Relaxed structures from a DFT study of Na on Zn's site at the I1 stacking fault on (0001) in ZnO (P63mc)

They can include metastable forms and reference structures, such as a clean host or a free molecule. Learned potentials proposed many of the starting structures, and made any amorphous part.

A guest at one site (NaO108Zn107, charge -1), relaxed in r2SCAN:
216
Lattice="9.7068 -5.6042 0 0 11.2085 0 -1.6178 0.934 23.4646" pbc="T T T"
Zn 8.088 -2.799 -0.001
Zn 3.235 -0.006 0.006
Zn 9.703 -0.002 -0.001
Zn 1.612 2.804 0.006
Zn 4.857 2.804 0.006
Zn 8.089 2.805 -0.001
Zn 6.474 5.602 -0.001
Zn 1.621 8.403 -0.001
Zn 4.85 8.403 -0.001
O 8.084 -2.802 1.985
O 3.235 -0.029 2.012
O 6.473 -0.002 1.98
O 1.593 2.815 2.011
O 4.876 2.815 2.011
O 8.093 2.803 1.985
O -0.004 5.606 1.985
O 3.235 5.606 1.98
O 6.474 5.606 1.985
O 1.616 8.401 1.985
O 4.854 8.401 1.985
O -0.003 11.206 1.98
Zn 3.235 1.867 2.541
Zn 4.859 -0.939 2.604
Zn 8.088 -0.935 2.599
Zn -0.008 1.864 2.604
Zn 6.477 1.864 2.604
Zn 1.617 4.677 2.604
Zn 4.853 4.677 2.604
Zn 8.088 4.669 2.599
Zn -0.001 7.471 2.6
Zn 3.235 7.471 2.598
Zn 6.471 7.471 2.6
Zn 1.611 10.269 2.604
O 6.471 -3.737 4.585
O 4.858 -0.938 4.589
O 8.089 -0.935 4.583
O -0.005 1.865 4.589
O 3.235 1.868 4.554
O 6.476 1.865 4.589
O 1.617 4.676 4.589
O 4.853 4.676 4.589
O 8.088 4.669 4.583
O 0 7.472 4.585
O 3.235 7.473 4.583
O 1.612 10.271 4.589
Zn 8.088 -2.802 5.204
Zn 3.235 0.007 5.183
Zn 6.473 -0.001 5.205
Zn 1.624 2.798 5.183
Zn 4.847 2.798 5.183
Zn 8.09 2.803 5.204
Zn -0.002 5.604 5.204
Zn 3.235 5.606 5.205
Zn 6.472 5.604 5.204
Zn 1.618 8.404 5.204
Zn 4.853 8.404 5.204
Zn -0.002 11.207 5.205
O 8.088 -2.802 7.184
O -0.001 0 7.185
O 3.235 0.001 7.17
O 6.472 -0.001 7.186
O 1.619 2.801 7.171
O 4.852 2.801 7.17
O 8.09 2.803 7.184
O -0.001 5.604 7.184
O 3.235 5.605 7.185
O 6.472 5.604 7.185
O 1.618 8.405 7.185
O 4.853 8.405 7.184
Zn 6.471 -3.736 7.808
Zn 1.621 -0.932 7.801
Zn 4.85 -0.933 7.801
Zn 8.089 -0.934 7.809
Zn 0.003 1.87 7.802
Zn 3.236 1.868 7.798
Zn 6.468 1.87 7.801
Zn 1.617 4.666 7.802
Zn 4.853 4.666 7.801
Zn 8.089 4.67 7.809
Zn 0 7.472 7.808
Zn 3.236 7.472 7.809
O 6.471 -3.736 9.784
O 1.619 -0.933 9.779
O 4.852 -0.933 9.779
O 8.09 -0.934 9.784
O 0.001 1.869 9.78
O 3.236 1.868 9.776
O 6.47 1.869 9.779
O 1.618 4.67 9.78
O 4.853 4.669 9.779
O 8.089 4.67 9.785
O 0 7.472 9.784
O 3.236 7.472 9.785
Zn 4.854 -2.8 10.414
Zn 8.09 -2.802 10.415
Zn 0.001 0 10.413
Zn 3.235 0.001 10.413
Zn 6.471 0.001 10.41
Zn 1.619 2.802 10.412
Zn 4.852 2.802 10.413
Zn 8.088 2.801 10.414
Zn 0.001 5.604 10.415
Zn 3.236 5.603 10.413
Zn 6.47 5.603 10.412
Zn 1.618 8.408 10.412
O 4.854 -2.801 12.391
O 8.089 -2.802 12.393
O 0.001 0 12.391
O 3.235 0 12.39
O 6.472 0 12.387
O 1.618 2.802 12.389
O 4.853 2.803 12.39
O 8.088 2.802 12.391
O 0 5.604 12.393
O 3.237 5.604 12.391
O 6.469 5.604 12.388
O 1.618 8.409 12.388
Zn 3.235 -1.869 13.03
Zn 6.471 -1.866 13.03
Zn 1.618 0.935 13.031
Zn 4.855 0.933 13.025
Zn 8.087 0.934 13.03
Zn 0.002 3.735 13.031
Zn 3.235 3.736 13.031
Zn 6.472 3.737 13.03
Zn 1.618 6.541 13.026
Zn 4.855 6.539 13.03
Zn 8.087 6.537 13.026
Zn 0 9.339 13.03
O 6.468 -1.865 14.998
O 1.618 0.935 14.999
O 4.857 0.932 14.992
O 8.085 0.935 14.998
O 0.001 3.735 14.999
O 3.234 3.735 14.999
O 6.474 3.739 14.998
O 1.618 6.543 14.992
O 4.857 6.539 14.998
O 8.085 6.536 14.992
O 0.001 9.336 14.998
O 3.234 9.336 14.998
Zn 4.853 -2.802 15.647
Zn 8.086 -2.805 15.634
Zn 3.239 -0.001 15.635
Zn 4.856 2.8 15.634
Zn 8.089 2.802 15.647
Zn 0.001 5.608 15.634
Zn 3.235 5.607 15.634
Zn -0.003 11.207 15.634
Zn 6.471 0 15.651
Zn 1.618 2.802 15.655
Zn 6.471 5.604 15.65
Zn 1.618 8.406 15.651
O 4.853 -2.802 17.611
O 8.076 -2.813 17.593
O 3.251 -0.006 17.593
O 6.475 -0.002 17.618
O 1.617 2.802 17.619
O 4.866 2.792 17.593
O 8.089 2.802 17.611
O 0.003 5.621 17.593
O 3.233 5.621 17.593
O 6.467 5.602 17.618
O 1.617 8.411 17.618
O -0.016 11.203 17.593
Zn 8.09 -4.669 18.259
Zn 3.237 -1.862 18.26
Zn 6.475 -1.873 18.26
Zn 1.618 0.921 18.254
Zn 4.852 0.935 18.26
Zn 8.095 0.933 18.26
Zn -0.012 3.743 18.253
Zn 3.247 3.743 18.254
Zn 6.467 3.732 18.26
Zn 1.618 6.537 18.26
Zn 4.847 6.538 18.26
Zn -0.002 9.346 18.26
O 6.438 -1.862 20.229
O 1.617 0.739 20.163
O 4.856 0.931 20.234
O 8.066 0.958 20.229
O 6.503 3.742 20.228
O -0.169 3.833 20.162
O 3.404 3.832 20.162
O 1.617 6.541 20.234
O 8.085 6.536 20.234
O 4.875 6.562 20.229
O -0.011 9.308 20.229
O 3.245 9.308 20.229
Zn 8.075 -2.793 20.851
Zn 3.233 -0.017 20.851
Zn 6.474 -0.003 20.854
Na 1.617 2.802 20.86
Zn 4.866 2.811 20.851
Zn 8.088 2.801 20.874
Zn -0.016 5.61 20.851
Zn 3.25 5.61 20.851
Zn 6.467 5.601 20.854
Zn 1.617 8.409 20.854
Zn 4.853 8.405 20.874
Zn 0.001 11.191 20.851
O 8.078 -2.801 22.843
O 3.239 -0.01 22.844
O 6.468 0.001 22.842
O 4.863 2.803 22.843
O -0.007 5.612 22.843
O 3.242 5.612 22.843
O 6.473 5.605 22.841
O 1.617 8.403 22.842
O -0.004 11.198 22.843
O 4.853 -2.803 22.856
O 8.088 2.801 22.856
O 1.617 2.801 23.065
Zn -1.612 0.937 23.454
Zn 4.846 0.937 23.454
Zn 1.617 6.53 23.454

A guest at one site (NaO108Zn107, charge -1), relaxed in r2SCAN:
216
Lattice="9.7068 -5.6042 0 0 11.2085 0 -1.6178 0.934 23.4646" pbc="T T T"
Na 0 0 0.003
Zn 6.471 0 0.015
Zn 3.236 5.604 0.015
O 4.856 -2.804 1.983
O 8.085 -2.793 1.985
O 3.246 -0.002 1.985
O 6.471 -0.001 1.997
O 1.621 2.811 1.985
O 4.851 2.8 1.983
O 8.082 2.793 1.985
O 0 5.606 1.983
O 3.235 5.604 1.997
O 6.461 5.602 1.985
O 1.624 8.398 1.985
O 0 -0.001 2.208
Zn 6.478 -3.741 2.596
Zn 1.622 -0.938 2.613
Zn 4.854 -0.939 2.605
Zn 8.092 -0.933 2.605
Zn 0 1.873 2.613
Zn 3.229 1.863 2.596
Zn 6.468 1.869 2.605
Zn 1.614 4.672 2.605
Zn 4.853 4.666 2.605
Zn 8.084 4.667 2.613
Zn 0 7.48 2.596
Zn 3.239 7.473 2.605
O 6.469 -3.735 4.586
O 1.641 -0.948 4.618
O 4.858 -0.936 4.591
O 8.088 -0.93 4.591
O 0 1.895 4.618
O 3.238 1.869 4.586
O 6.468 1.865 4.591
O 1.618 4.674 4.591
O 4.849 4.668 4.591
O 8.065 4.656 4.618
O 0 7.469 4.586
O 3.239 7.469 4.591
Zn 0 0 5.147
Zn 4.853 -2.802 5.205
Zn 8.082 -2.798 5.21
Zn 3.242 0.003 5.21
Zn 6.471 0 5.206
Zn 1.624 2.806 5.21
Zn 4.853 2.802 5.205
Zn 8.088 2.794 5.21
Zn 0 5.604 5.205
Zn 3.235 5.604 5.206
Zn 6.464 5.607 5.21
Zn 1.618 8.398 5.21
O 4.852 -2.802 7.189
O 8.083 -2.799 7.195
O -0.001 0 7.161
O 3.241 0.003 7.195
O 6.471 0 7.191
O 1.622 2.805 7.195
O 4.854 2.802 7.189
O 8.088 2.796 7.195
O 0 5.603 7.189
O 3.235 5.604 7.191
O 6.465 5.607 7.195
O 1.618 8.4 7.195
Zn 6.469 -3.735 7.812
Zn 1.611 -0.931 7.789
Zn 4.854 -0.935 7.81
Zn 8.089 -0.933 7.81
Zn 0 1.861 7.789
Zn 3.237 1.869 7.811
Zn 6.469 1.867 7.81
Zn 1.617 4.671 7.81
Zn 4.852 4.669 7.81
Zn 8.095 4.674 7.789
Zn -0.001 7.47 7.811
Zn 3.237 7.472 7.81
O 6.47 -3.736 9.792
O 1.616 -0.933 9.776
O 4.854 -0.935 9.79
O 8.089 -0.933 9.79
O 0 1.867 9.776
O 3.236 1.869 9.791
O 6.47 1.868 9.79
O 1.617 4.671 9.79
O 4.852 4.669 9.79
O 8.089 4.671 9.776
O -0.001 7.472 9.791
O 3.237 7.472 9.79
Zn 4.854 -2.803 10.417
Zn 8.092 -2.803 10.409
Zn 0 0 10.404
Zn 3.232 -0.002 10.408
Zn 6.471 0 10.415
Zn 1.614 2.801 10.409
Zn 4.853 2.802 10.416
Zn 8.088 2.806 10.409
Zn 0 5.605 10.416
Zn 3.235 5.605 10.415
Zn 6.474 5.602 10.409
Zn 1.617 8.41 10.408
O 4.854 -2.803 12.398
O 8.09 -2.802 12.392
O 0 0 12.388
O 3.234 0 12.391
O 6.47 0 12.396
O 1.616 2.802 12.392
O 4.853 2.802 12.397
O 8.088 2.804 12.392
O 0 5.605 12.397
O 3.235 5.605 12.396
O 6.472 5.603 12.392
O 1.617 8.408 12.391
Zn 8.089 -4.671 13.023
Zn 3.235 -1.868 13.024
Zn 6.473 -1.869 13.027
Zn 1.616 0.933 13.024
Zn 4.851 0.933 13.026
Zn 8.088 0.936 13.024
Zn -0.001 3.736 13.027
Zn 3.233 3.736 13.024
Zn 6.47 3.736 13.027
Zn 1.618 6.541 13.026
Zn 4.855 6.536 13.027
Zn 0 9.342 13.024
O 8.089 -4.671 14.995
O 3.234 -1.867 14.995
O 6.472 -1.868 14.999
O 1.617 0.933 14.996
O 4.852 0.934 14.998
O 8.088 0.933 14.995
O -0.001 3.737 14.999
O 3.236 3.736 14.995
O 6.47 3.736 14.999
O 1.617 6.539 14.998
O 4.853 6.537 14.999
O 0 9.341 14.996
Zn 4.851 -2.801 15.631
Zn 8.089 -2.804 15.637
Zn -0.001 0 15.636
Zn 3.235 -0.001 15.636
Zn 6.471 0.002 15.636
Zn 1.619 2.802 15.632
Zn 4.851 2.802 15.636
Zn 8.089 2.801 15.632
Zn -0.001 5.606 15.636
Zn 3.234 5.603 15.636
Zn 6.472 5.605 15.637
Zn 1.618 8.407 15.636
O 4.849 -2.8 17.598
O 8.089 -2.804 17.605
O -0.001 0.001 17.604
O 3.238 -0.003 17.603
O 6.472 0.004 17.604
O 1.622 2.804 17.598
O 4.849 2.801 17.603
O 8.089 2.798 17.598
O -0.001 5.608 17.603
O 3.232 5.601 17.603
O 6.472 5.605 17.605
O 1.622 8.405 17.604
Zn 6.468 -1.867 18.24
Zn 1.62 0.936 18.24
Zn 0.003 3.737 18.24
Zn 6.472 3.733 18.24
Zn 4.851 6.54 18.24
Zn -0.001 9.337 18.24
Zn 8.089 -4.67 18.261
Zn 3.236 -1.868 18.256
Zn 4.853 0.934 18.252
Zn 8.089 0.934 18.256
Zn 3.235 3.736 18.256
Zn 1.618 6.538 18.252
O 8.089 -4.671 20.224
O 3.232 -1.866 20.223
O 6.455 -1.863 20.199
O 1.631 0.944 20.199
O 4.853 0.933 20.217
O 8.089 0.929 20.223
O 0.016 3.742 20.199
O 3.239 3.738 20.223
O 6.474 3.719 20.199
O 1.618 6.538 20.217
O 4.84 6.548 20.199
O -0.003 9.323 20.199
Zn 4.855 -2.804 20.865
Zn 8.089 -2.79 20.859
Zn 0.011 -0.007 20.86
Zn 3.232 0.004 20.866
Zn 6.469 -0.006 20.865
Zn 1.616 2.801 20.865
Zn 4.859 2.803 20.866
Zn 8.089 2.803 20.865
Zn 0.002 5.598 20.866
Zn 3.239 5.608 20.866
Zn 6.46 5.597 20.859
Zn 1.612 8.407 20.866
O 4.85 -2.801 22.839
O 8.089 -2.608 22.768
O 0.168 -0.098 22.768
O 3.268 -0.007 22.835
O 6.461 0.031 22.834
O 1.621 2.803 22.84
O 4.831 2.777 22.834
O 8.089 2.798 22.84
O 6.303 5.507 22.768
O 0.01 5.635 22.834
O 3.203 5.597 22.834
O 1.64 8.381 22.835
Zn 3.233 -1.867 23.46
Zn 6.473 -1.852 23.457
Zn 1.631 0.924 23.457
Zn 3.239 3.738 23.46
Zn 6.456 3.729 23.457
Zn -0.002 3.752 23.457
Zn -1.618 6.534 23.46
Zn 4.84 6.528 23.457
Zn 0.015 9.334 23.457
